Relaxed structures: Au3In with Ni on 2 of 18 Au sites and Al on 3 of 6 In sites

The cell and atoms relaxed within their starting symmetry. The learned potential PET-MAD chose the sites of any additives.

The crystal (Al3Au16In3Ni2), relaxed in r2SCAN:
24
Lattice="7.1678 -0.2459 0.198 3.0464 6.8458 -0.068 0.8324 1.2424 8.2814" pbc="T T T"
Au 2.352 3.019 0.285
Au 4.212 5.333 0.569
Au 3.712 0.465 0.765
Al 6.942 2.55 1.187
Ni 1.241 0.93 1.602
Al 9.039 5.384 1.899
Au 4.456 2.995 2.317
Au 6.495 4.954 2.444
Au 6.16 0.927 3.212
Au 8.616 2.982 3.189
Au 3.911 5.841 3.428
In 3.191 0.773 3.568
Au 8.359 5.45 4.647
In 6.274 3.557 4.948
Au 3.425 3.256 5.074
Au 0.926 1.523 5.272
Au 6.057 6.384 6.098
Au 5.202 1.289 6.175
In 3.365 5.788 6.256
Ni 8.422 3.602 6.807
Al 2.65 1.935 7.315
Au 5.918 4.028 7.72
Au 8.279 5.97 8.015
Au 7.262 1.48 8.28
